Relaxed structures: amorphous Fe69Co14B11Mo6

A learned potential made each cell by melting and quenching, and DFT then relaxed it at 0 K.

A cell of the glass, with its volume free (B11Co13Fe67Mo6), relaxed in r2SCAN:
97
Lattice="10.3213 0 0 0 10.3213 0 0 0 10.3213" pbc="T T T"
Fe 5.9 7.703 0.033
Fe 0.268 10.27 0.116
Fe 3.693 6.68 0.197
Fe 7.233 3.25 0.257
B 7.369 9.249 0.345
Co 0.677 3.971 0.446
Fe 6.114 5.433 0.918
Fe 0.439 6.26 1.008
Fe 3.97 9.088 0.978
Fe 9.36 2.21 1.109
Fe 8.716 4.992 1.143
Fe 3.943 1.343 1.222
Co 8.027 7.42 1.218
Fe 1.553 2.003 1.367
Co 6.629 1.221 1.471
Fe 1.996 9.893 1.843
Fe 8.617 10.094 1.757
Mo 3.002 4.896 1.864
Fe 5.328 3.166 1.952
Fe 2.43 7.544 2.115
Fe 6.146 9.265 2.065
B 0.181 0.591 2.162
Fe 0.025 8.366 2.209
Fe 4.881 7.108 2.31
Mo 7.604 3.681 2.873
Fe 0.481 4.068 2.857
Fe 6.924 6.236 3.085
Fe 9.2 6.128 3.22
Co 4.73 0.903 3.381
Fe 9.573 2.069 3.432
Fe 3.221 2.923 3.363
Co 1.119 6.306 3.539
Fe 7.914 8.405 3.46
Fe 4.851 4.961 3.642
Fe 4.003 9.091 3.587
Fe 1.903 0.967 3.709
Fe 7.404 0.847 3.841
B 6.157 9.515 4.087
Co 3.362 6.85 4.157
Mo 9.867 10.074 4.172
Fe 5.83 2.66 4.423
Fe 1.74 8.727 4.364
Fe 2.514 4.694 4.786
Fe 9.832 7.71 4.837
Fe 5.647 7.633 4.857
B 3.254 0.113 5.089
Fe 6.733 5.028 5.133
B 7.876 6.891 5.117
Mo 0.906 2.691 5.181
Fe 8.305 3.094 5.342
Fe 10 5.169 5.385
Fe 5.329 0.218 5.638
Fe 3.507 2.184 5.633
B 4.688 4.068 5.613
B 7.186 1.353 5.928
Mo 7.689 9.194 5.866
Fe 1.511 6.784 5.952
Fe 1.464 0.202 6.183
Fe 9.27 1.101 6.163
Co 4.286 6.066 6.151
Fe 3.418 8.576 6.189
B 9.965 9.246 6.27
Fe 5.831 2.684 6.822
B 5.708 4.838 6.937
Co 1.831 4.676 7.024
Fe 6.762 6.766 6.996
Fe 8.229 4.911 7.091
Fe 10.08 3.46 7.19
Fe 9.194 7.408 7.19
Co 5.386 8.591 7.427
Fe 3.878 0.522 7.558
Fe 1.825 2.13 7.559
Fe 6.607 0.402 7.725
Fe 3.922 3.877 7.73
Fe 8.005 2.331 7.927
Fe 1.112 8.67 7.864
Fe 2.83 6.811 7.957
Fe 9.358 10.037 8.1
B 0.994 0.382 8.336
Fe 0.311 6.008 8.516
Fe 6.54 4.305 8.672
Fe 5.064 6.128 8.673
Fe 7.413 8.577 8.654
B 1.016 3.793 8.76
Co 3.726 8.647 8.964
Fe 10.294 1.976 9.159
Mo 5.395 2.033 9.315
Co 9.149 4.149 9.302
Fe 7.986 6.249 9.311
Fe 2.354 5.135 9.531
Fe 2.572 0.344 9.667
Co 2.696 2.725 9.666
Fe 7.962 0.707 9.8
Fe 9.524 8.202 9.814
Co 5.579 10.018 9.827
Fe 1.694 8.115 10.185
Fe 4.462 4.106 10.25

A cell of the glass, with its volume free (B11Co15Fe71Mo6), relaxed in r2SCAN:
103
Lattice="10.5351 0 0 0 10.5351 0 0 0 10.5351" pbc="T T T"
B 3.136 5.569 0.105
Fe 5.977 10.432 0.086
Fe 7.403 5.637 0.157
Fe 2.578 7.704 0.355
Co 3.423 10.182 0.489
Fe 8.851 9.457 0.65
Fe 4.471 1.906 0.7
Fe 8.241 1.342 0.923
B 7.488 3.598 1.008
Co 5.497 4.197 0.997
Mo 1.099 9.634 1.043
Co 3.119 3.689 1.187
Fe 9.486 5.15 1.19
Fe 10.337 7.45 1.196
Fe 0.498 2.792 1.285
Co 5.132 8.361 1.322
Fe 1.364 5.376 1.554
B 5.938 6.224 1.696
Fe 7.8 7.407 1.658
Mo 3.735 6.328 2.141
Co 10.02 0.541 2.248
Co 2.374 1.175 2.233
Fe 6.432 2.136 2.163
Fe 4.724 0.157 2.371
Mo 7.031 9.836 2.413
Fe 8.972 3.09 2.603
Co 7.385 4.99 2.629
Fe 3.109 8.946 2.656
Fe 1.208 7.459 3.047
Co 9.475 8.885 2.982
Fe 4.366 2.536 3.254
Fe 2.191 3.459 3.252
Co 5.192 4.77 3.367
Fe 9.247 6.447 3.49
Fe 6.272 7.301 3.525
Fe 0.146 4.532 3.648
Fe 8.243 1.044 3.744
Fe 1.076 9.892 3.8
Fe 0.544 1.84 3.864
Fe 3.22 0.288 4.313
Fe 7.093 3.056 4.332
B 8.633 4.422 4.27
Fe 2.332 5.624 4.258
Fe 5.794 0.964 4.451
B 10.505 8.291 4.61
Fe 4.86 8.981 4.605
B 3.538 4.061 4.691
Fe 7.264 9.531 4.927
Co 2.582 8.031 5.006
Fe 7.08 5.625 5.106
Fe 4.52 6.197 5.108
Fe 9.617 10.381 5.17
Fe 9.394 2.576 5.402
Co 8.74 7.675 5.457
Fe 3.432 2.19 5.608
Fe 5.338 3.734 5.55
Fe 0.681 6.652 5.601
Fe 1.22 3.533 5.74
Fe 9.455 5.244 5.996
Fe 1.225 1.035 6.081
Fe 6.403 7.654 6.214
Fe 7.528 0.94 6.424
B 2.661 6.36 6.42
Fe 0.469 9.135 6.534
Fe 4.968 0.476 6.639
Fe 2.871 9.916 6.601
Fe 7.64 3.906 6.675
Fe 3.368 4.381 6.832
Fe 4.163 7.846 6.827
B 9.912 3.62 7.143
Fe 8.49 9.078 7.295
Fe 5.503 5.44 7.381
Fe 1.11 5.092 7.512
Fe 9.926 0.586 7.612
Fe 5.609 2.665 7.58
Fe 9.925 7.067 7.625
Fe 1.894 7.796 7.748
Fe 2.772 2.194 7.87
Co 7.567 6.469 7.884
Fe 6.185 9.415 7.936
Fe 8.314 2.277 8.249
B 5.535 7.343 8.338
B 6.384 0.912 8.368
Fe 0.404 2.691 8.639
Fe 3.393 6.163 8.591
Fe 1.763 0.044 8.651
Fe 9.308 4.901 8.67
Co 4.377 0.874 9.009
Fe 6.814 4.232 9.039
Mo 4.009 8.813 9.143
Fe 8.078 0.006 9.197
Mo 0.066 8.947 9.302
Fe 4.357 3.785 9.396
Fe 2.054 4.098 9.61
Mo 0.835 6.351 9.712
Co 8.911 7.185 9.856
Fe 6.819 8.181 9.932
Co 6.483 2.161 10.017
Fe 10.233 0.922 10.105
Fe 2.228 1.732 10.343
Fe 8.977 3.222 10.262
B 0.174 4.264 10.285
Fe 5.094 6.391 10.251

A cell of the glass, with its volume free (B11Co15Fe71Mo6), relaxed in r2SCAN:
103
Lattice="10.5461 0 0 0 10.5461 0 0 0 10.5461" pbc="T T T"
Co 1.056 3.675 0.142
Fe 5.612 6.597 0.079
Fe 6.257 9.071 0.189
Fe 3.186 2.738 0.277
Fe 2.662 5.575 0.283
Fe 10.347 1.65 0.413
Fe 1.914 8.191 0.389
Co 5.617 2.429 0.665
Fe 7.031 4.662 0.666
Fe 8.632 0.034 0.817
Fe 8.007 2.35 0.859
Fe 1.85 0.252 1.031
Fe 10.169 8.429 0.995
B 9.993 3.181 1.669
Co 4.191 7.381 1.652
B 2.519 3.951 1.84
Fe 9.332 6.29 1.826
B 0.85 6.881 1.88
Fe 7.963 8.526 1.868
Mo 3.972 9.727 1.888
Fe 6.383 0.501 1.977
Fe 4.588 4.643 2.118
Fe 0.61 4.815 2.149
Mo 6.723 6.344 2.39
Mo 3.911 1.836 2.511
Fe 1.23 2.264 2.486
Co 8.571 4.213 2.471
Fe 10.467 10.414 2.507
Co 6.46 3.21 2.73
Co 2.667 6.114 2.702
Fe 1.668 8.573 2.717
Co 8.99 1.806 2.988
Fe 5.862 8.519 3.033
B 4.739 6.614 3.485
Fe 9.841 8.185 3.479
Co 2.332 0.14 3.74
Fe 8.069 10.324 3.72
Fe 2.464 4.038 3.888
Fe 8.812 5.859 4.108
Fe 0.843 6.268 4.156
Fe 3.471 8.219 4.24
Fe 5.07 10.277 4.21
Fe 10.462 3.543 4.288
Fe 6.57 1.641 4.487
Fe 4.879 3.48 4.523
Fe 0.236 1.001 4.625
B 4.015 1.385 4.588
Co 6.112 5.491 4.603
Fe 7.626 8.025 4.607
Fe 7.833 3.754 4.775
Fe 1.045 9.058 5.043
Fe 3.536 5.93 5.071
Fe 2.287 2.14 5.314
Fe 5.465 8.043 5.676
Co 9.333 9.817 5.694
Fe 8.806 1.64 5.836
Co 9.698 7.41 5.758
Fe 3.263 10.128 5.985
Fe 6.865 10.158 5.995
Fe 1.639 4.458 6.07
Fe 9.963 5.105 6.113
Co 4.925 1.47 6.3
Fe 7.637 5.956 6.368
Fe 1.334 6.887 6.415
Fe 3.851 3.746 6.611
Fe 6.359 3.601 6.692
Fe 5.202 5.851 6.809
Fe 0.876 0.292 6.993
Co 0.503 2.603 6.997
B 1.819 8.853 6.976
Fe 7.944 8.362 7.145
B 2.869 5.709 7.209
Fe 3.633 7.851 7.19
Co 7.016 1.471 7.427
Fe 3.024 1.473 7.632
Mo 8.79 3.698 7.656
Fe 10.41 8.762 7.658
Fe 5.093 10.081 7.95
B 7.315 10.129 8.142
B 5.18 4.288 8.242
Fe 9.4 6.49 8.184
Fe 0.749 4.926 8.415
Fe 6.052 7.803 8.412
Mo 9.265 1.052 8.619
Fe 4.944 2.267 8.668
Fe 2.806 3.811 8.706
Fe 6.889 5.471 8.732
Fe 1.694 7.296 8.704
Fe 2.489 9.792 8.666
Fe 4.036 6.036 8.833
B 10.432 2.969 9.024
Fe 1.469 1.569 9.279
Fe 7.032 3.099 9.272
Fe 8.491 9.085 9.441
B 10.254 7.91 9.552
Co 6.785 0.678 9.814
Fe 4.028 8.304 9.773
Fe 0.327 9.95 9.77
Fe 4.862 4.349 10.227
Mo 4.192 0.445 10.311
Fe 9.256 4.285 10.286
Fe 8.155 6.918 10.315
Fe 0.26 6.188 10.47
